Relaxed structures from a DFT study of the reaction Hf(NMe2)3* → Hf(NMe2)2* + NMe2* (further dissociation; following Hf(NMe2)4 → Hf(NMe2)3* + NMe2*; the grafted Hf is bonded to one N of the surface) on bare TiN(100)

They can include metastable forms and reference structures, such as a clean host or a free molecule. Learned potentials proposed many of the starting structures, and made any amorphous part.

A slab (C8H24HfN56Ti52), relaxed in r2SCAN+rVV10 with the first 52 atoms held:
141
Lattice="10.77 0 0 0 10.77 0 0 0 25" pbc="T T F"
N 0 0 6
Ti 2.071 0.414 6
N 4.142 0.828 6
Ti 6.214 1.243 6
N 8.285 1.657 6
Ti 10.356 2.071 6
N 1.657 2.485 6
Ti 3.728 2.9 6
N 5.799 3.314 6
Ti 7.87 3.728 6
N 9.942 4.142 6
Ti 1.243 4.557 6
N 3.314 4.971 6
Ti 5.385 5.385 6
N 7.456 5.799 6
Ti 9.527 6.214 6
N 0.828 6.628 6
Ti 2.9 7.042 6
N 4.971 7.456 6
Ti 7.042 7.87 6
N 9.113 8.285 6
Ti 0.414 8.699 6
N 2.485 9.113 6
Ti 4.557 9.527 6
N 6.628 9.942 6
Ti 8.699 10.356 6
Ti 0 0 8.112
N 2.071 0.414 8.112
Ti 4.142 0.828 8.112
N 6.214 1.243 8.112
Ti 8.285 1.657 8.112
N 10.356 2.071 8.112
Ti 1.657 2.485 8.112
N 3.728 2.9 8.112
Ti 5.799 3.314 8.112
N 7.87 3.728 8.112
Ti 9.942 4.142 8.112
N 1.243 4.557 8.112
Ti 3.314 4.971 8.112
N 5.385 5.385 8.112
Ti 7.456 5.799 8.112
N 9.527 6.214 8.112
Ti 0.828 6.628 8.112
N 2.9 7.042 8.112
Ti 4.971 7.456 8.112
N 7.042 7.87 8.112
Ti 9.113 8.285 8.112
N 0.414 8.699 8.112
Ti 2.485 9.113 8.112
N 4.557 9.527 8.112
Ti 6.628 9.942 8.112
N 8.699 10.356 8.112
Ti 2.088 0.419 10.228
Ti 6.207 1.25 10.233
Ti 10.359 2.044 10.22
N 1.672 2.484 10.245
Ti 3.769 2.883 10.235
Ti 7.838 3.723 10.225
N 9.938 4.143 10.241
Ti 1.252 4.544 10.219
N 3.315 4.963 10.231
Ti 5.389 5.355 10.199
N 7.454 5.809 10.239
Ti 9.52 6.242 10.241
N 0.824 6.629 10.233
Ti 2.891 7.036 10.215
N 4.975 7.452 10.231
Ti 0.374 8.721 10.225
N 2.483 9.111 10.227
Ti 4.587 9.554 10.191
N 10.766 10.768 10.246
N 4.149 0.825 10.279
N 8.287 1.654 10.254
N 5.8 3.315 10.259
Ti 7.06 7.906 10.255
N 9.106 8.289 10.257
N 6.629 9.954 10.293
Ti 8.685 10.344 10.378
Ti 1.678 2.495 12.239
Ti 9.97 4.155 12.222
Ti 3.297 4.987 12.225
Ti 7.446 5.788 12.23
Ti 0.838 6.623 12.226
Ti 4.965 7.438 12.204
Ti 2.499 9.087 12.208
N 4.51 9.462 12.209
Ti 0.121 0.028 12.32
N 6.234 1.296 12.298
Ti 8.264 1.747 12.252
N 5.372 5.416 12.295
N 0.437 8.688 12.334
N 2.106 0.408 12.417
Ti 4.182 0.788 12.432
N 10.374 2.094 12.37
N 3.73 2.89 12.365
N 7.873 3.742 12.373
N 1.251 4.551 12.388
N 9.531 6.192 12.389
N 2.896 7.034 12.383
N 7.006 7.868 12.406
Ti 9.116 8.211 12.373
Ti 5.751 3.342 12.536
Ti 6.478 9.981 12.479
N 8.695 10.369 12.451
N 5.115 10.686 14.302
H 3.84 8.975 14.392
N 5.568 3.699 14.483
Hf 9.045 10.386 14.472
H 7.481 4.516 14.689
N 9.311 8.273 14.691
H 0.643 8.434 14.831
H 6.38 1.503 14.9
H 3.629 2.973 14.852
H 3.762 4.752 14.877
H 0.017 6.761 14.883
H 9.912 2.908 14.963
H 6.142 5.676 14.953
H 7.268 7.855 15.021
C 4.331 9.704 15.045
C 4.287 3.796 15.131
C 6.474 4.626 15.1
H 8.357 6.461 15.187
C 10.6 7.805 15.198
C 5.741 0.739 15.332
C 8.25 7.537 15.377
H 4.964 9.13 15.743
H 3.549 10.188 15.651
N 9.304 1.116 15.828
H 6.346 0.11 16.008
H 4.989 1.244 15.96
C 9.682 2.499 15.952
H 4.385 3.805 16.227
H 6.547 4.476 16.189
H 10.622 7.807 16.297
H 8.878 3.105 16.399
H 8.298 7.677 16.467
H 10.576 2.624 16.583
H 8.707 10.222 16.991
C 9 0.514 17.112
H 8.153 1.002 17.617
H 9.861 0.523 17.797

A slab (C8H24HfN56Ti52), relaxed in r2SCAN+rVV10 with the first 52 atoms held:
141
Lattice="10.77 0 0 0 10.77 0 0 0 25" pbc="T T F"
N 0 0 6
Ti 2.071 0.414 6
N 4.142 0.828 6
Ti 6.214 1.243 6
N 8.285 1.657 6
Ti 10.356 2.071 6
N 1.657 2.485 6
Ti 3.728 2.9 6
N 5.799 3.314 6
Ti 7.87 3.728 6
N 9.942 4.142 6
Ti 1.243 4.557 6
N 3.314 4.971 6
Ti 5.385 5.385 6
N 7.456 5.799 6
Ti 9.527 6.214 6
N 0.828 6.628 6
Ti 2.9 7.042 6
N 4.971 7.456 6
Ti 7.042 7.87 6
N 9.113 8.285 6
Ti 0.414 8.699 6
N 2.485 9.113 6
Ti 4.557 9.527 6
N 6.628 9.942 6
Ti 8.699 10.356 6
Ti 0 0 8.112
N 2.071 0.414 8.112
Ti 4.142 0.828 8.112
N 6.214 1.243 8.112
Ti 8.285 1.657 8.112
N 10.356 2.071 8.112
Ti 1.657 2.485 8.112
N 3.728 2.9 8.112
Ti 5.799 3.314 8.112
N 7.87 3.728 8.112
Ti 9.942 4.142 8.112
N 1.243 4.557 8.112
Ti 3.314 4.971 8.112
N 5.385 5.385 8.112
Ti 7.456 5.799 8.112
N 9.527 6.214 8.112
Ti 0.828 6.628 8.112
N 2.9 7.042 8.112
Ti 4.971 7.456 8.112
N 7.042 7.87 8.112
Ti 9.113 8.285 8.112
N 0.414 8.699 8.112
Ti 2.485 9.113 8.112
N 4.557 9.527 8.112
Ti 6.628 9.942 8.112
N 8.699 10.356 8.112
Ti 2.088 0.421 10.231
Ti 6.206 1.254 10.237
Ti 10.359 2.044 10.222
N 1.671 2.483 10.248
Ti 3.769 2.886 10.237
Ti 7.84 3.719 10.223
N 9.939 4.142 10.241
Ti 1.253 4.542 10.222
N 3.315 4.963 10.229
Ti 5.385 5.352 10.198
N 7.453 5.808 10.236
Ti 9.523 6.241 10.235
N 0.824 6.628 10.233
Ti 2.889 7.036 10.213
N 4.973 7.452 10.228
Ti 7.057 7.908 10.25
N 9.105 8.288 10.248
Ti 0.374 8.72 10.226
N 2.482 9.111 10.227
Ti 4.585 9.557 10.189
N 4.147 0.827 10.279
N 8.286 1.653 10.257
N 5.803 3.315 10.261
N 6.627 9.956 10.293
N 10.766 10.767 10.252
Ti 8.684 10.345 10.377
Ti 1.672 2.492 12.243
Ti 9.966 4.156 12.223
Ti 3.306 4.981 12.226
Ti 7.447 5.79 12.222
Ti 0.838 6.624 12.225
Ti 4.963 7.438 12.198
Ti 2.499 9.089 12.208
N 4.507 9.461 12.204
Ti 0.11 0.018 12.325
N 6.231 1.3 12.308
Ti 8.271 1.74 12.257
N 5.37 5.419 12.294
N 0.436 8.684 12.337
N 2.099 0.408 12.417
Ti 4.176 0.806 12.442
N 10.374 2.093 12.377
N 3.732 2.895 12.379
N 7.877 3.746 12.372
N 1.25 4.552 12.39
N 9.53 6.191 12.377
N 2.897 7.032 12.381
N 7.003 7.867 12.393
Ti 9.112 8.209 12.354
N 8.69 10.363 12.446
Ti 6.469 9.982 12.468
Ti 5.778 3.356 12.572
N 5.026 10.706 14.299
H 3.724 9.016 14.37
N 5.699 3.706 14.507
Hf 8.987 10.329 14.478
H 3.633 4.101 14.573
N 9.236 8.209 14.669
H 10.75 6.731 14.845
H 6.387 1.418 14.881
H 7.718 3.348 14.946
H 8.269 6.351 14.937
H 0.557 8.421 14.869
H 7.192 7.769 14.964
C 4.195 9.756 15.028
H 10.384 2.633 15.085
C 4.56 4.349 15.107
H 4.668 5.452 15.13
C 10.524 7.756 15.194
C 5.639 0.77 15.32
C 8.175 7.4 15.264
C 6.819 3.753 15.413
H 3.391 10.261 15.587
H 7.037 4.783 15.743
H 4.901 1.402 15.844
H 4.788 9.186 15.763
N 9.386 0.99 15.877
H 6.131 0.143 16.083
C 10.058 2.249 16.056
H 4.409 4.022 16.147
H 6.625 3.168 16.328
H 10.518 7.719 16.292
H 8.236 7.397 16.362
H 9.408 3.002 16.528
H 0.179 2.146 16.695
H 8.447 10.211 16.969
C 8.924 0.428 17.132
H 8.159 1.051 17.618
H 9.744 0.267 17.848

A slab (C8H24HfN56Ti52), relaxed in r2SCAN+rVV10 with the first 52 atoms held:
141
Lattice="10.77 0 0 0 10.77 0 0 0 25" pbc="T T F"
N 0 0 6
Ti 2.071 0.414 6
N 4.142 0.828 6
Ti 6.214 1.243 6
N 8.285 1.657 6
Ti 10.356 2.071 6
N 1.657 2.485 6
Ti 3.728 2.9 6
N 5.799 3.314 6
Ti 7.87 3.728 6
N 9.942 4.142 6
Ti 1.243 4.557 6
N 3.314 4.971 6
Ti 5.385 5.385 6
N 7.456 5.799 6
Ti 9.527 6.214 6
N 0.828 6.628 6
Ti 2.9 7.042 6
N 4.971 7.456 6
Ti 7.042 7.87 6
N 9.113 8.285 6
Ti 0.414 8.699 6
N 2.485 9.113 6
Ti 4.557 9.527 6
N 6.628 9.942 6
Ti 8.699 10.356 6
Ti 0 0 8.112
N 2.071 0.414 8.112
Ti 4.142 0.828 8.112
N 6.214 1.243 8.112
Ti 8.285 1.657 8.112
N 10.356 2.071 8.112
Ti 1.657 2.485 8.112
N 3.728 2.9 8.112
Ti 5.799 3.314 8.112
N 7.87 3.728 8.112
Ti 9.942 4.142 8.112
N 1.243 4.557 8.112
Ti 3.314 4.971 8.112
N 5.385 5.385 8.112
Ti 7.456 5.799 8.112
N 9.527 6.214 8.112
Ti 0.828 6.628 8.112
N 2.9 7.042 8.112
Ti 4.971 7.456 8.112
N 7.042 7.87 8.112
Ti 9.113 8.285 8.112
N 0.414 8.699 8.112
Ti 2.485 9.113 8.112
N 4.557 9.527 8.112
Ti 6.628 9.942 8.112
N 8.699 10.356 8.112
Ti 2.088 0.42 10.231
Ti 6.205 1.254 10.238
Ti 10.358 2.044 10.222
N 1.671 2.483 10.248
Ti 3.769 2.886 10.236
Ti 7.84 3.719 10.223
N 9.939 4.142 10.241
Ti 1.253 4.542 10.222
N 3.315 4.963 10.229
Ti 5.385 5.351 10.198
N 7.454 5.808 10.236
Ti 9.523 6.241 10.235
N 0.825 6.628 10.233
Ti 2.889 7.036 10.214
N 4.973 7.453 10.228
Ti 7.057 7.908 10.25
N 9.105 8.289 10.248
Ti 0.375 8.72 10.226
N 2.482 9.111 10.227
Ti 4.584 9.557 10.189
N 4.147 0.828 10.279
N 8.286 1.652 10.257
N 5.803 3.315 10.262
N 6.627 9.956 10.293
N 10.767 10.767 10.252
Ti 8.685 10.345 10.376
Ti 1.671 2.492 12.243
Ti 9.966 4.157 12.223
Ti 3.306 4.98 12.225
Ti 7.447 5.791 12.222
Ti 0.839 6.624 12.225
Ti 4.964 7.438 12.198
Ti 2.5 9.09 12.21
N 4.509 9.46 12.205
Ti 0.109 0.018 12.325
N 6.23 1.299 12.311
Ti 8.271 1.74 12.258
N 5.369 5.419 12.293
N 0.437 8.684 12.338
N 2.098 0.408 12.416
Ti 4.175 0.808 12.447
N 10.374 2.093 12.377
N 3.731 2.894 12.379
N 7.877 3.746 12.372
N 1.25 4.552 12.389
N 9.53 6.191 12.377
N 2.898 7.032 12.381
N 7.004 7.866 12.392
Ti 9.112 8.208 12.354
N 8.69 10.362 12.444
Ti 6.47 9.982 12.46
Ti 5.779 3.356 12.572
N 4.981 10.722 14.307
H 3.692 9.026 14.356
N 5.7 3.709 14.506
Hf 8.975 10.33 14.477
H 3.635 4.105 14.573
N 9.232 8.21 14.67
H 10.748 6.734 14.849
H 6.357 1.414 14.902
H 7.718 3.348 14.944
H 8.269 6.348 14.931
H 0.552 8.425 14.871
H 7.189 7.763 14.96
C 4.134 9.778 15.021
H 10.384 2.631 15.086
C 4.563 4.354 15.106
H 4.671 5.457 15.127
C 10.52 7.76 15.196
C 5.594 0.779 15.334
C 8.172 7.396 15.26
C 6.82 3.75 15.413
H 3.306 10.28 15.547
H 7.038 4.778 15.748
H 4.86 1.425 15.847
H 4.707 9.219 15.78
N 9.371 0.995 15.873
H 6.066 0.147 16.104
C 10.047 2.252 16.055
H 4.412 4.029 16.146
H 6.625 3.161 16.325
H 10.513 7.724 16.294
H 8.232 7.39 16.358
H 9.395 3.009 16.519
H 0.16 2.147 16.703
H 8.405 10.228 16.959
C 8.886 0.443 17.124
H 8.116 1.073 17.593
H 9.693 0.282 17.855

A slab (C8H24HfN56Ti52), relaxed in r2SCAN+rVV10 with the first 52 atoms held:
141
Lattice="10.77 0 0 0 10.77 0 0 0 25" pbc="T T F"
N 0 0 6
Ti 2.071 0.414 6
N 4.142 0.828 6
Ti 6.214 1.243 6
N 8.285 1.657 6
Ti 10.356 2.071 6
N 1.657 2.485 6
Ti 3.728 2.9 6
N 5.799 3.314 6
Ti 7.87 3.728 6
N 9.942 4.142 6
Ti 1.243 4.557 6
N 3.314 4.971 6
Ti 5.385 5.385 6
N 7.456 5.799 6
Ti 9.527 6.214 6
N 0.828 6.628 6
Ti 2.9 7.042 6
N 4.971 7.456 6
Ti 7.042 7.87 6
N 9.113 8.285 6
Ti 0.414 8.699 6
N 2.485 9.113 6
Ti 4.557 9.527 6
N 6.628 9.942 6
Ti 8.699 10.356 6
Ti 0 0 8.112
N 2.071 0.414 8.112
Ti 4.142 0.828 8.112
N 6.214 1.243 8.112
Ti 8.285 1.657 8.112
N 10.356 2.071 8.112
Ti 1.657 2.485 8.112
N 3.728 2.9 8.112
Ti 5.799 3.314 8.112
N 7.87 3.728 8.112
Ti 9.942 4.142 8.112
N 1.243 4.557 8.112
Ti 3.314 4.971 8.112
N 5.385 5.385 8.112
Ti 7.456 5.799 8.112
N 9.527 6.214 8.112
Ti 0.828 6.628 8.112
N 2.9 7.042 8.112
Ti 4.971 7.456 8.112
N 7.042 7.87 8.112
Ti 9.113 8.285 8.112
N 0.414 8.699 8.112
Ti 2.485 9.113 8.112
N 4.557 9.527 8.112
Ti 6.628 9.942 8.112
N 8.699 10.356 8.112
Ti 2.087 0.421 10.231
Ti 6.206 1.254 10.238
Ti 10.359 2.044 10.223
N 1.671 2.483 10.248
Ti 3.769 2.887 10.238
Ti 7.839 3.719 10.224
N 9.939 4.142 10.241
Ti 1.255 4.543 10.222
N 3.316 4.963 10.23
Ti 5.385 5.351 10.199
N 7.454 5.809 10.237
Ti 9.522 6.241 10.236
N 0.824 6.628 10.233
Ti 2.889 7.036 10.214
N 4.973 7.452 10.228
Ti 7.057 7.908 10.25
N 9.106 8.289 10.249
Ti 0.375 8.719 10.225
N 2.482 9.111 10.227
Ti 4.584 9.557 10.19
N 4.147 0.827 10.28
N 8.286 1.653 10.257
N 5.802 3.315 10.262
N 6.627 9.956 10.293
N 10.766 10.767 10.251
Ti 8.685 10.345 10.378
Ti 1.672 2.491 12.243
Ti 9.966 4.156 12.223
Ti 3.306 4.98 12.226
Ti 7.447 5.791 12.222
Ti 0.838 6.623 12.225
Ti 4.963 7.439 12.198
Ti 2.498 9.089 12.208
N 4.507 9.461 12.204
Ti 0.109 0.018 12.325
N 6.231 1.299 12.309
Ti 8.271 1.74 12.257
N 5.369 5.419 12.294
N 0.436 8.684 12.337
N 2.099 0.409 12.417
Ti 4.176 0.806 12.441
N 10.374 2.093 12.377
N 3.732 2.895 12.38
N 7.879 3.746 12.372
N 1.25 4.551 12.389
N 9.53 6.191 12.378
N 2.897 7.032 12.382
N 7.003 7.868 12.393
Ti 9.112 8.209 12.355
N 8.691 10.363 12.447
Ti 6.47 9.981 12.469
Ti 5.779 3.355 12.573
N 5.024 10.705 14.3
H 3.717 9.02 14.371
N 5.709 3.702 14.508
Hf 8.991 10.331 14.479
H 3.642 4.088 14.583
N 9.239 8.211 14.67
H 10.749 6.728 14.84
H 6.386 1.416 14.882
H 7.73 3.349 14.938
H 8.264 6.356 14.938
H 0.56 8.417 14.867
H 7.194 7.779 14.966
C 4.193 9.756 15.029
H 10.402 2.632 15.09
C 4.569 4.337 15.116
H 4.673 5.439 15.147
C 10.526 7.753 15.192
C 5.642 0.764 15.322
C 8.176 7.405 15.265
C 6.832 3.747 15.411
H 3.392 10.263 15.591
H 7.047 4.777 15.745
H 4.786 9.182 15.761
N 9.396 0.991 15.876
H 4.906 1.393 15.853
H 6.138 0.134 16.079
C 10.071 2.249 16.059
H 4.423 4.002 16.155
H 6.643 3.157 16.323
H 10.523 7.713 16.289
H 8.237 7.402 16.363
H 9.42 3.003 16.529
H 0.188 2.143 16.702
H 8.446 10.214 16.962
C 8.92 0.433 17.127
H 8.147 1.056 17.601
H 9.731 0.275 17.854
